Relaxed structures from a DFT study of an adlayer of CH3O on Mo(111)

They can include metastable forms and reference structures, such as a clean host or a free molecule. Learned potentials proposed many of the starting structures, and made any amorphous part.

A slab (C7H21Mo84O7), relaxed in rev-vdW-DF2 with the first 42 atoms held:
119
Lattice="11.7814 0 0 -5.8907 10.203 0 0 0 27.5" pbc="T T F"
Mo 9.257 0.486 6
Mo 1.683 1.943 6
Mo 5.891 3.401 6
Mo -1.683 4.859 6
Mo 2.525 6.316 6
Mo 6.732 7.774 6
Mo -0.841 9.231 6
Mo 6.732 0.972 6.909
Mo -0.841 2.429 6.909
Mo 3.366 3.887 6.909
Mo 7.574 5.344 6.909
Mo 0 6.802 6.909
Mo 4.208 8.26 6.909
Mo -3.366 9.717 6.909
Mo 0 0 7.818
Mo 4.208 1.458 7.818
Mo 8.415 2.915 7.818
Mo 0.842 4.373 7.818
Mo 5.049 5.83 7.818
Mo -2.525 7.288 7.818
Mo 1.683 8.745 7.818
Mo 9.257 0.486 8.727
Mo 1.683 1.943 8.727
Mo 5.891 3.401 8.727
Mo -1.683 4.859 8.727
Mo 2.525 6.316 8.727
Mo 6.732 7.774 8.727
Mo -0.841 9.231 8.727
Mo 6.732 0.972 9.636
Mo -0.841 2.429 9.636
Mo 3.366 3.887 9.636
Mo 7.574 5.344 9.636
Mo 0 6.802 9.636
Mo 4.208 8.26 9.636
Mo -3.366 9.717 9.636
Mo 0 0 10.545
Mo 4.208 1.458 10.545
Mo 8.415 2.915 10.545
Mo 0.842 4.373 10.545
Mo 5.049 5.83 10.545
Mo -2.525 7.288 10.545
Mo 1.683 8.745 10.545
Mo 9.26 0.485 11.469
Mo 1.682 1.946 11.469
Mo 5.892 3.4 11.469
Mo -1.682 4.862 11.473
Mo 2.525 6.32 11.467
Mo 6.74 7.769 11.474
Mo -0.844 9.233 11.468
Mo 6.716 0.976 12.363
Mo -0.823 2.422 12.36
Mo 3.358 3.896 12.363
Mo 7.585 5.329 12.364
Mo 0.003 6.819 12.371
Mo 4.215 8.249 12.355
Mo -3.347 9.71 12.365
Mo 4.195 1.464 13.318
Mo 8.417 2.901 13.32
Mo 0.832 4.382 13.319
Mo 5.05 5.824 13.319
Mo -2.519 7.282 13.34
Mo 1.681 8.757 13.321
Mo 5.892 10.187 13.317
Mo 9.247 0.478 14.162
Mo 1.674 1.932 14.195
Mo 5.874 3.389 14.196
Mo -1.687 4.854 14.191
Mo 2.516 6.312 14.197
Mo 6.714 7.764 14.188
Mo -0.849 9.227 14.236
Mo 6.686 0.972 15.089
Mo -0.829 2.399 15.077
Mo 3.327 3.898 15.088
Mo 7.573 5.291 15.081
Mo 0.028 6.84 15.114
Mo 4.196 8.232 15.086
Mo -3.358 9.712 15.094
Mo 4.17 1.492 15.821
Mo 8.449 2.89 15.812
Mo 0.813 4.396 15.811
Mo 5.081 5.798 15.814
Mo -2.523 7.281 15.779
Mo 1.724 8.796 15.839
Mo -5.858 10.189 15.804
O 7.152 0.307 17.079
O 10.119 2.678 17.075
O 3.733 3.108 17.093
O 6.75 5.598 17.094
O 0.344 5.979 17.101
O 3.456 8.467 17.091
O -4.218 9.96 17.095
H 3.374 6.437 17.616
H 6.765 3.596 17.721
H 9.948 0.697 17.768
H 1.769 2.829 17.772
H -1.612 5.64 17.78
H -0.672 10.199 17.826
H -4.282 7.999 17.851
C 10.21 1.716 18.124
C 6.865 4.631 18.128
C 3.568 7.446 18.065
C 6.238 0.309 18.159
C 2.786 3.087 18.151
C -0.602 5.924 18.156
C -4.129 9.048 18.182
H -0.546 1.713 18.537
H 4.576 7.458 18.519
H 6.171 1.318 18.606
H 2.749 4.074 18.644
H 7.843 4.73 18.631
H -0.664 6.906 18.658
H -3.139 9.137 18.665
H 9.507 1.979 18.936
H 3.064 2.321 18.899
H 6.061 4.768 18.875
H -0.303 5.162 18.9
H 2.816 7.59 18.864
H -4.906 9.28 18.935
H 0.68 9.801 18.94

A slab (C7H21Mo84O7), relaxed in rev-vdW-DF2 with the first 42 atoms held:
119
Lattice="11.7814 0 0 -5.8907 10.203 0 0 0 27.5" pbc="T T F"
Mo 9.257 0.486 6
Mo 1.683 1.943 6
Mo 5.891 3.401 6
Mo -1.683 4.859 6
Mo 2.525 6.316 6
Mo 6.732 7.774 6
Mo -0.841 9.231 6
Mo 6.732 0.972 6.909
Mo -0.841 2.429 6.909
Mo 3.366 3.887 6.909
Mo 7.574 5.344 6.909
Mo 0 6.802 6.909
Mo 4.208 8.26 6.909
Mo -3.366 9.717 6.909
Mo 0 0 7.818
Mo 4.208 1.458 7.818
Mo 8.415 2.915 7.818
Mo 0.842 4.373 7.818
Mo 5.049 5.83 7.818
Mo -2.525 7.288 7.818
Mo 1.683 8.745 7.818
Mo 9.257 0.486 8.727
Mo 1.683 1.943 8.727
Mo 5.891 3.401 8.727
Mo -1.683 4.859 8.727
Mo 2.525 6.316 8.727
Mo 6.732 7.774 8.727
Mo -0.841 9.231 8.727
Mo 6.732 0.972 9.636
Mo -0.841 2.429 9.636
Mo 3.366 3.887 9.636
Mo 7.574 5.344 9.636
Mo 0 6.802 9.636
Mo 4.208 8.26 9.636
Mo -3.366 9.717 9.636
Mo 0 0 10.545
Mo 4.208 1.458 10.545
Mo 8.415 2.915 10.545
Mo 0.842 4.373 10.545
Mo 5.049 5.83 10.545
Mo -2.525 7.288 10.545
Mo 1.683 8.745 10.545
Mo 9.262 0.486 11.471
Mo 1.682 1.943 11.467
Mo 5.889 3.399 11.468
Mo -1.683 4.858 11.474
Mo 2.523 6.314 11.473
Mo 6.733 7.77 11.468
Mo -0.839 9.231 11.465
Mo 6.743 0.97 12.362
Mo -0.822 2.417 12.371
Mo 3.349 3.862 12.373
Mo 7.56 5.33 12.364
Mo -0.006 6.82 12.368
Mo 4.226 8.255 12.364
Mo -3.345 9.714 12.367
Mo 4.207 1.453 13.318
Mo 8.418 2.911 13.323
Mo 0.83 4.373 13.328
Mo 5.031 5.818 13.317
Mo -2.529 7.282 13.321
Mo 1.691 8.749 13.315
Mo -5.883 10.194 13.32
Mo 9.247 0.482 14.192
Mo 1.669 1.921 14.24
Mo 5.872 3.403 14.192
Mo -1.685 4.855 14.171
Mo 2.519 6.316 14.164
Mo 6.723 7.775 14.184
Mo -0.84 9.242 14.218
Mo 6.747 0.989 15.087
Mo -0.836 2.415 15.101
Mo 3.312 3.849 15.109
Mo 7.535 5.327 15.08
Mo -0.022 6.841 15.093
Mo 4.226 8.25 15.098
Mo -3.341 9.708 15.095
Mo 4.251 1.428 15.819
Mo 8.425 2.913 15.81
Mo 0.835 4.384 15.809
Mo 5.028 5.794 15.802
Mo -2.547 7.28 15.799
Mo 1.716 8.716 15.804
Mo -5.851 10.166 15.814
O 5.91 1.173 17.096
O 10.065 2.647 17.081
O 3.885 4.607 17.068
O 0.433 6.008 17.059
O 8.193 5.974 17.055
O 3.339 8.528 17.096
O -4.246 9.682 17.087
H 6.461 6.932 17.734
H 0.047 9.386 17.748
H 10.14 0.674 17.792
H 2.442 1.22 17.935
C 6.107 0.22 18.126
H -1.234 5.286 18.109
C 7.333 6.349 18.117
H 2.927 6.728 18.09
C 2.117 0.192 18.216
C 10.186 1.726 18.154
H 5.124 3.352 18.196
C -0.361 5.949 18.242
C 4.23 3.994 18.302
C 3.333 7.737 18.28
H 7.135 0.297 18.522
H -0.725 6.962 18.497
H 6.973 5.449 18.645
H -0.641 1.893 18.684
H 3.387 3.374 18.657
H 4.363 7.644 18.67
H -2.918 9.861 18.668
H -3.914 6.997 18.837
H 9.357 1.867 18.873
H 1.318 0.284 18.975
H 5.394 0.394 18.954
H 4.431 4.772 19.06
H 0.258 5.58 19.08
H 2.716 8.234 19.052

A slab (C7H21Mo84O7), relaxed in rev-vdW-DF2 with the first 42 atoms held:
119
Lattice="11.7814 0 0 -5.8907 10.203 0 0 0 27.5" pbc="T T F"
Mo 9.257 0.486 6
Mo 1.683 1.943 6
Mo 5.891 3.401 6
Mo -1.683 4.859 6
Mo 2.525 6.316 6
Mo 6.732 7.774 6
Mo -0.841 9.231 6
Mo 6.732 0.972 6.909
Mo -0.841 2.429 6.909
Mo 3.366 3.887 6.909
Mo 7.574 5.344 6.909
Mo 0 6.802 6.909
Mo 4.208 8.26 6.909
Mo -3.366 9.717 6.909
Mo 0 0 7.818
Mo 4.208 1.458 7.818
Mo 8.415 2.915 7.818
Mo 0.842 4.373 7.818
Mo 5.049 5.83 7.818
Mo -2.525 7.288 7.818
Mo 1.683 8.745 7.818
Mo 9.257 0.486 8.727
Mo 1.683 1.943 8.727
Mo 5.891 3.401 8.727
Mo -1.683 4.859 8.727
Mo 2.525 6.316 8.727
Mo 6.732 7.774 8.727
Mo -0.841 9.231 8.727
Mo 6.732 0.972 9.636
Mo -0.841 2.429 9.636
Mo 3.366 3.887 9.636
Mo 7.574 5.344 9.636
Mo 0 6.802 9.636
Mo 4.208 8.26 9.636
Mo -3.366 9.717 9.636
Mo 0 0 10.545
Mo 4.208 1.458 10.545
Mo 8.415 2.915 10.545
Mo 0.842 4.373 10.545
Mo 5.049 5.83 10.545
Mo -2.525 7.288 10.545
Mo 1.683 8.745 10.545
Mo 9.255 0.489 11.47
Mo 1.682 1.947 11.47
Mo 5.889 3.404 11.47
Mo -1.685 4.862 11.47
Mo 2.523 6.319 11.47
Mo 6.731 7.777 11.47
Mo -0.843 9.234 11.47
Mo 6.726 0.98 12.361
Mo -0.848 2.438 12.361
Mo 3.36 3.896 12.361
Mo 7.568 5.353 12.361
Mo -0.006 6.811 12.361
Mo 4.202 8.268 12.361
Mo -3.372 9.726 12.361
Mo 11.778 0.001 13.318
Mo 4.204 1.458 13.318
Mo 8.412 2.916 13.318
Mo 0.838 4.373 13.318
Mo 5.046 5.831 13.318
Mo -2.528 7.289 13.318
Mo 1.68 8.746 13.318
Mo 9.258 0.477 14.193
Mo 1.684 1.935 14.193
Mo 5.892 3.393 14.193
Mo -1.682 4.85 14.193
Mo 2.526 6.308 14.193
Mo 6.733 7.765 14.193
Mo -0.84 9.223 14.193
Mo 6.727 0.969 15.093
Mo -0.847 2.427 15.092
Mo 3.361 3.884 15.092
Mo 7.568 5.342 15.092
Mo -0.006 6.799 15.092
Mo 4.202 8.257 15.092
Mo -3.372 9.714 15.092
Mo -0.01 0.059 15.812
Mo 4.198 1.516 15.812
Mo 8.406 2.974 15.812
Mo 0.832 4.431 15.812
Mo 5.04 5.889 15.812
Mo -2.534 7.346 15.812
Mo 1.673 8.804 15.812
O 6.984 0.161 17.107
O -0.591 1.618 17.107
O 3.617 3.076 17.107
O 7.825 4.534 17.107
O 0.252 5.991 17.107
O 4.459 7.449 17.107
O -3.114 8.906 17.107
H 8.743 1.144 17.704
H 1.169 2.602 17.703
H 5.377 4.061 17.702
H -2.197 5.519 17.701
H 2.011 6.976 17.703
H 6.218 8.434 17.702
H -1.355 9.892 17.702
C 7.781 0.764 18.117
C 0.207 2.222 18.116
C 4.415 3.681 18.116
C 8.623 5.138 18.116
C 1.049 6.595 18.116
C 5.257 8.053 18.116
C -2.316 9.511 18.116
H 3.019 0.14 18.585
H 7.226 1.598 18.585
H -0.348 3.056 18.584
H 3.86 4.514 18.583
H 8.068 5.971 18.584
H 0.493 7.428 18.585
H 4.701 8.885 18.585
H 8.03 0.024 18.901
H 0.456 1.482 18.901
H 4.665 2.941 18.9
H 8.874 4.398 18.9
H 1.299 5.855 18.901
H 5.507 7.312 18.9
H -2.065 8.77 18.899

A slab (C7H21Mo84O7), relaxed in rev-vdW-DF2 with the first 42 atoms held:
119
Lattice="11.7814 0 0 -5.8907 10.203 0 0 0 27.5" pbc="T T F"
Mo 9.257 0.486 6
Mo 1.683 1.943 6
Mo 5.891 3.401 6
Mo -1.683 4.859 6
Mo 2.525 6.316 6
Mo 6.732 7.774 6
Mo -0.841 9.231 6
Mo 6.732 0.972 6.909
Mo -0.841 2.429 6.909
Mo 3.366 3.887 6.909
Mo 7.574 5.344 6.909
Mo 0 6.802 6.909
Mo 4.208 8.26 6.909
Mo -3.366 9.717 6.909
Mo 0 0 7.818
Mo 4.208 1.458 7.818
Mo 8.415 2.915 7.818
Mo 0.842 4.373 7.818
Mo 5.049 5.83 7.818
Mo -2.525 7.288 7.818
Mo 1.683 8.745 7.818
Mo 9.257 0.486 8.727
Mo 1.683 1.943 8.727
Mo 5.891 3.401 8.727
Mo -1.683 4.859 8.727
Mo 2.525 6.316 8.727
Mo 6.732 7.774 8.727
Mo -0.841 9.231 8.727
Mo 6.732 0.972 9.636
Mo -0.841 2.429 9.636
Mo 3.366 3.887 9.636
Mo 7.574 5.344 9.636
Mo 0 6.802 9.636
Mo 4.208 8.26 9.636
Mo -3.366 9.717 9.636
Mo 0 0 10.545
Mo 4.208 1.458 10.545
Mo 8.415 2.915 10.545
Mo 0.842 4.373 10.545
Mo 5.049 5.83 10.545
Mo -2.525 7.288 10.545
Mo 1.683 8.745 10.545
Mo 9.261 0.482 11.471
Mo 1.683 1.945 11.466
Mo 5.893 3.4 11.469
Mo -1.685 4.86 11.471
Mo 2.526 6.317 11.468
Mo 6.74 7.773 11.474
Mo -0.841 9.233 11.467
Mo 6.737 0.96 12.36
Mo -0.826 2.418 12.363
Mo 3.354 3.89 12.358
Mo 7.587 5.333 12.357
Mo -0.003 6.814 12.364
Mo 4.222 8.251 12.364
Mo -3.343 9.72 12.37
Mo 4.208 1.462 13.321
Mo 8.415 2.897 13.319
Mo 0.826 4.376 13.314
Mo 5.044 5.825 13.319
Mo -2.529 7.292 13.335
Mo 1.688 8.745 13.319
Mo -5.881 10.193 13.32
Mo 9.238 0.473 14.195
Mo 1.673 1.932 14.204
Mo 5.88 3.396 14.169
Mo -1.696 4.849 14.189
Mo 2.511 6.307 14.188
Mo 6.722 7.774 14.191
Mo -0.846 9.229 14.229
Mo 6.713 0.953 15.101
Mo -0.84 2.409 15.086
Mo 3.31 3.884 15.08
Mo 7.565 5.299 15.074
Mo -0.013 6.817 15.089
Mo 4.22 8.24 15.089
Mo -3.334 9.754 15.116
Mo 4.247 1.505 15.844
Mo 8.448 2.899 15.809
Mo 0.815 4.394 15.81
Mo 5.086 5.793 15.81
Mo -2.522 7.281 15.774
Mo 1.725 8.7 15.819
Mo -5.85 10.183 15.81
O 5.981 1.176 17.104
O 10.108 2.675 17.087
O 3.783 3.215 17.071
O 6.754 5.587 17.086
O 0.38 5.997 17.093
O 3.378 8.445 17.103
O -4.224 9.918 17.104
H 3.401 6.418 17.642
H 6.6 3.593 17.748
H 0.034 9.367 17.689
H 10.081 0.693 17.786
H 1.849 2.813 17.779
H -1.567 5.671 17.804
H -4.309 7.946 17.829
C 6.121 0.186 18.104
C 10.225 1.735 18.148
C 2.844 3.173 18.134
C 6.846 4.61 18.122
C 3.508 7.437 18.092
C -0.549 5.947 18.164
C -4.137 8.988 18.175
H 7.14 0.212 18.532
H 7.866 4.614 18.547
H -0.56 1.822 18.619
H 2.725 4.178 18.58
H 4.492 7.517 18.587
H -3.141 9.056 18.649
H -0.598 6.929 18.668
H 5.391 0.355 18.919
H 9.454 1.933 18.917
H 3.192 2.477 18.92
H 6.129 4.849 18.929
H -0.241 5.184 18.903
H 2.712 7.536 18.854
H -4.903 9.218 18.939

A slab (C8H24Mo84O8), relaxed in rev-vdW-DF2 with the first 42 atoms held:
124
Lattice="11.7814 0 0 -5.8907 10.203 0 0 0 27.5" pbc="T T F"
Mo 9.257 0.486 6
Mo 1.683 1.943 6
Mo 5.891 3.401 6
Mo -1.683 4.859 6
Mo 2.525 6.316 6
Mo 6.732 7.774 6
Mo -0.841 9.231 6
Mo 6.732 0.972 6.909
Mo -0.841 2.429 6.909
Mo 3.366 3.887 6.909
Mo 7.574 5.344 6.909
Mo 0 6.802 6.909
Mo 4.208 8.26 6.909
Mo -3.366 9.717 6.909
Mo 0 0 7.818
Mo 4.208 1.458 7.818
Mo 8.415 2.915 7.818
Mo 0.842 4.373 7.818
Mo 5.049 5.83 7.818
Mo -2.525 7.288 7.818
Mo 1.683 8.745 7.818
Mo 9.257 0.486 8.727
Mo 1.683 1.943 8.727
Mo 5.891 3.401 8.727
Mo -1.683 4.859 8.727
Mo 2.525 6.316 8.727
Mo 6.732 7.774 8.727
Mo -0.841 9.231 8.727
Mo 6.732 0.972 9.636
Mo -0.841 2.429 9.636
Mo 3.366 3.887 9.636
Mo 7.574 5.344 9.636
Mo 0 6.802 9.636
Mo 4.208 8.26 9.636
Mo -3.366 9.717 9.636
Mo 0 0 10.545
Mo 4.208 1.458 10.545
Mo 8.415 2.915 10.545
Mo 0.842 4.373 10.545
Mo 5.049 5.83 10.545
Mo -2.525 7.288 10.545
Mo 1.683 8.745 10.545
Mo 9.263 0.479 11.467
Mo 1.68 1.946 11.466
Mo 5.884 3.401 11.471
Mo -1.682 4.866 11.461
Mo 2.528 6.315 11.475
Mo 6.724 7.767 11.471
Mo -0.837 9.232 11.464
Mo -3.375 9.718 12.347
Mo 6.748 0.968 12.363
Mo -0.845 2.444 12.362
Mo 3.374 3.87 12.362
Mo 7.571 5.328 12.361
Mo -0.015 6.807 12.361
Mo 4.222 8.253 12.368
Mo 11.771 0.008 13.313
Mo 4.216 1.455 13.316
Mo 8.416 2.907 13.273
Mo 0.831 4.381 13.317
Mo 5.052 5.807 13.342
Mo -2.544 7.287 13.311
Mo 1.686 8.741 13.322
Mo 9.241 0.509 14.2
Mo 1.674 1.935 14.183
Mo 5.906 3.393 14.226
Mo -1.713 4.84 14.207
Mo 2.518 6.306 14.16
Mo 6.725 7.763 14.196
Mo -0.842 9.225 14.158
Mo 6.75 0.968 15.102
Mo -0.85 2.469 15.113
Mo 3.33 3.824 15.095
Mo 7.612 5.304 15.108
Mo -0.065 6.82 15.086
Mo 4.228 8.247 15.091
Mo -3.385 9.718 15.056
Mo 0.002 0.026 15.797
Mo 4.21 1.397 15.802
Mo 0.869 4.429 15.822
Mo 5.026 5.825 15.796
Mo -2.588 7.342 15.834
Mo 1.706 8.725 15.804
Mo 8.426 2.913 15.926
O -0.546 1.571 17.047
O 5.83 1.054 17.072
O 2.54 4.039 17.09
O 0.396 6.113 17.063
O 8.034 6.051 17.084
O 3.322 8.344 17.078
O -2.799 9.123 17.058
H 6.21 6.976 17.534
H 0.003 9.224 17.571
H 3.195 5.955 17.652
O 8.344 2.894 17.815
C 5.99 0.035 18.038
H -1.385 5.457 17.962
C 6.954 6.246 17.96
H -4.682 9.195 17.986
C 3.079 4.923 18.057
H 3.629 10.144 18.104
H 0.91 2.467 18.242
H 6.453 5.279 18.166
C -0.48 6.052 18.184
C -3.599 9.363 18.199
C -0.12 2.069 18.304
C 3.682 9.051 18.258
H 4.056 4.538 18.409
H 6.976 0.135 18.525
H 2.412 0.205 18.538
H -0.792 7.074 18.474
H -0.807 2.87 18.627
H 4.715 8.788 18.553
H 5.203 0.102 18.812
H 2.405 4.998 18.931
H 7.287 6.668 18.928
H 0.05 5.597 19.042
H -3.307 8.687 19.023
H -0.146 1.258 19.056
H 6.757 2.781 19.129
C 7.854 2.919 19.122
H 3.004 8.762 19.082
H 8.096 3.883 19.607
H 8.311 2.109 19.722

A slab (C8H24Mo84O8), relaxed in rev-vdW-DF2 with the first 42 atoms held:
124
Lattice="11.7814 0 0 -5.8907 10.203 0 0 0 27.5" pbc="T T F"
Mo 9.257 0.486 6
Mo 1.683 1.943 6
Mo 5.891 3.401 6
Mo -1.683 4.859 6
Mo 2.525 6.316 6
Mo 6.732 7.774 6
Mo -0.841 9.231 6
Mo 6.732 0.972 6.909
Mo -0.841 2.429 6.909
Mo 3.366 3.887 6.909
Mo 7.574 5.344 6.909
Mo 0 6.802 6.909
Mo 4.208 8.26 6.909
Mo -3.366 9.717 6.909
Mo 0 0 7.818
Mo 4.208 1.458 7.818
Mo 8.415 2.915 7.818
Mo 0.842 4.373 7.818
Mo 5.049 5.83 7.818
Mo -2.525 7.288 7.818
Mo 1.683 8.745 7.818
Mo 9.257 0.486 8.727
Mo 1.683 1.943 8.727
Mo 5.891 3.401 8.727
Mo -1.683 4.859 8.727
Mo 2.525 6.316 8.727
Mo 6.732 7.774 8.727
Mo -0.841 9.231 8.727
Mo 6.732 0.972 9.636
Mo -0.841 2.429 9.636
Mo 3.366 3.887 9.636
Mo 7.574 5.344 9.636
Mo 0 6.802 9.636
Mo 4.208 8.26 9.636
Mo -3.366 9.717 9.636
Mo 0 0 10.545
Mo 4.208 1.458 10.545
Mo 8.415 2.915 10.545
Mo 0.842 4.373 10.545
Mo 5.049 5.83 10.545
Mo -2.525 7.288 10.545
Mo 1.683 8.745 10.545
Mo 9.262 0.48 11.466
Mo 1.676 1.946 11.467
Mo 5.883 3.399 11.47
Mo -1.683 4.865 11.465
Mo 2.524 6.312 11.475
Mo 6.726 7.767 11.468
Mo -0.838 9.234 11.463
Mo 6.745 0.968 12.36
Mo -0.846 2.437 12.36
Mo 3.353 3.864 12.371
Mo 7.569 5.334 12.363
Mo -0.013 6.813 12.363
Mo 4.227 8.25 12.369
Mo -3.376 9.72 12.35
Mo 11.771 0.001 13.316
Mo 4.206 1.458 13.318
Mo 8.411 2.913 13.275
Mo 0.824 4.378 13.323
Mo 5.05 5.804 13.33
Mo -2.539 7.285 13.312
Mo 1.693 8.744 13.317
Mo 9.236 0.505 14.198
Mo 1.665 1.936 14.211
Mo 5.912 3.396 14.208
Mo -1.706 4.834 14.202
Mo 2.517 6.31 14.153
Mo 6.731 7.765 14.205
Mo -0.84 9.229 14.157
Mo 6.75 0.978 15.094
Mo -0.876 2.437 15.101
Mo 3.323 3.835 15.101
Mo 7.601 5.317 15.114
Mo -0.049 6.844 15.085
Mo 4.247 8.229 15.098
Mo -3.381 9.718 15.06
Mo -0.003 0.025 15.803
Mo 4.203 1.385 15.8
Mo 0.829 4.422 15.806
Mo 4.991 5.8 15.816
Mo -2.577 7.345 15.831
Mo 1.705 8.719 15.801
Mo 8.409 2.91 15.928
O 5.828 1.048 17.062
O -0.547 1.582 17.067
O 3.808 4.613 17.062
O 0.38 6.034 17.052
O 8.098 6.032 17.077
O 3.316 8.32 17.058
O -2.792 9.12 17.063
H 0.019 9.224 17.578
H 6.244 6.782 17.693
H 1.043 2.695 17.834
O 8.383 2.891 17.817
C 6.007 0.04 18.035
H -4.668 9.142 18.007
H 5.041 3.311 18.144
H -1.367 5.494 18.078
C 7.1 6.153 18.061
C 0.077 2.233 18.151
C -0.416 6.035 18.234
C -3.59 9.346 18.208
H 3.745 10.044 18.166
C 4.14 3.94 18.269
H 6.728 5.152 18.341
C 3.687 8.945 18.279
H 2.395 0.194 18.536
H 6.998 0.151 18.507
H -0.59 3.018 18.547
H -0.647 7.075 18.526
H 3.3 3.292 18.578
H 4.675 8.571 18.604
H 5.228 0.108 18.818
H 0.301 1.514 18.961
H 7.492 6.649 18.969
H -3.268 8.689 19.037
H 4.319 4.681 19.07
H 0.148 5.559 19.057
H 2.948 8.695 19.062
C 8.252 2.792 19.2
H 7.202 2.586 19.48
H 8.883 1.972 19.594
H 8.565 3.734 19.689

A slab (C8H24Mo84O8), relaxed in rev-vdW-DF2 with the first 42 atoms held:
124
Lattice="11.7814 0 0 -5.8907 10.203 0 0 0 27.5" pbc="T T F"
Mo 9.257 0.486 6
Mo 1.683 1.943 6
Mo 5.891 3.401 6
Mo -1.683 4.859 6
Mo 2.525 6.316 6
Mo 6.732 7.774 6
Mo -0.841 9.231 6
Mo 6.732 0.972 6.909
Mo -0.841 2.429 6.909
Mo 3.366 3.887 6.909
Mo 7.574 5.344 6.909
Mo 0 6.802 6.909
Mo 4.208 8.26 6.909
Mo -3.366 9.717 6.909
Mo 0 0 7.818
Mo 4.208 1.458 7.818
Mo 8.415 2.915 7.818
Mo 0.842 4.373 7.818
Mo 5.049 5.83 7.818
Mo -2.525 7.288 7.818
Mo 1.683 8.745 7.818
Mo 9.257 0.486 8.727
Mo 1.683 1.943 8.727
Mo 5.891 3.401 8.727
Mo -1.683 4.859 8.727
Mo 2.525 6.316 8.727
Mo 6.732 7.774 8.727
Mo -0.841 9.231 8.727
Mo 6.732 0.972 9.636
Mo -0.841 2.429 9.636
Mo 3.366 3.887 9.636
Mo 7.574 5.344 9.636
Mo 0 6.802 9.636
Mo 4.208 8.26 9.636
Mo -3.366 9.717 9.636
Mo 0 0 10.545
Mo 4.208 1.458 10.545
Mo 8.415 2.915 10.545
Mo 0.842 4.373 10.545
Mo 5.049 5.83 10.545
Mo -2.525 7.288 10.545
Mo 1.683 8.745 10.545
Mo 9.262 0.481 11.463
Mo 1.678 1.949 11.467
Mo 5.882 3.397 11.466
Mo -1.681 4.863 11.47
Mo 2.522 6.315 11.475
Mo 6.732 7.767 11.464
Mo -0.838 9.232 11.467
Mo 6.743 0.963 12.361
Mo -0.846 2.432 12.362
Mo 3.353 3.867 12.369
Mo 7.567 5.327 12.359
Mo -0.009 6.817 12.371
Mo 4.228 8.258 12.363
Mo -3.352 9.716 12.351
Mo 0.002 0.005 13.31
Mo 4.208 1.457 13.316
Mo 8.411 2.91 13.274
Mo 0.818 4.374 13.329
Mo 5.04 5.812 13.319
Mo -2.527 7.278 13.32
Mo 1.695 8.749 13.322
Mo 9.241 0.507 14.202
Mo 1.669 1.936 14.203
Mo 5.91 3.398 14.199
Mo -1.702 4.83 14.207
Mo 2.52 6.314 14.153
Mo 6.723 7.763 14.16
Mo -0.845 9.238 14.21
Mo 6.748 0.982 15.1
Mo -0.884 2.408 15.111
Mo 3.316 3.851 15.099
Mo 7.566 5.311 15.095
Mo -0.024 6.849 15.097
Mo 4.265 8.27 15.088
Mo -3.364 9.712 15.062
Mo 0.066 0.006 15.831
Mo 4.222 1.431 15.805
Mo 0.837 4.423 15.816
Mo 5.006 5.81 15.799
Mo -2.587 7.311 15.799
Mo 1.723 8.717 15.805
Mo 8.404 2.904 15.926
O 5.842 1.128 17.067
O -0.517 1.623 17.076
O 3.855 4.616 17.057
O 0.407 6.043 17.061
O 8.085 6.075 17.061
O 3.346 8.309 17.052
O -4.182 9.524 17.064
H 6.295 7.026 17.579
H 1.056 2.858 17.691
O 8.399 2.938 17.815
H 0.127 9.397 17.833
H 2.665 0.937 18.004
C 7.127 6.43 18.036
C 0.083 2.43 18.059
H -1.339 5.626 18.141
H 3.739 10.096 18.078
C 6.095 0.262 18.151
H 5.125 3.378 18.169
C 3.74 9.001 18.234
C -3.585 10.104 18.206
H -0.6 3.251 18.336
C 4.208 3.986 18.281
C -0.344 6.095 18.266
H 7.107 0.451 18.549
H 6.723 5.519 18.511
H 4.76 8.69 18.524
H -2.72 9.498 18.532
H 3.385 3.325 18.611
H -0.488 7.147 18.571
H 7.58 7.069 18.817
H 5.358 0.424 18.96
H 0.317 1.846 18.969
H -4.313 10.153 19.038
H 4.367 4.753 19.06
H 0.207 5.574 19.07
H 3.05 8.745 19.058
C 8.374 3.11 19.197
H 8.724 4.123 19.471
H 7.346 2.98 19.588
H 9.028 2.368 19.693
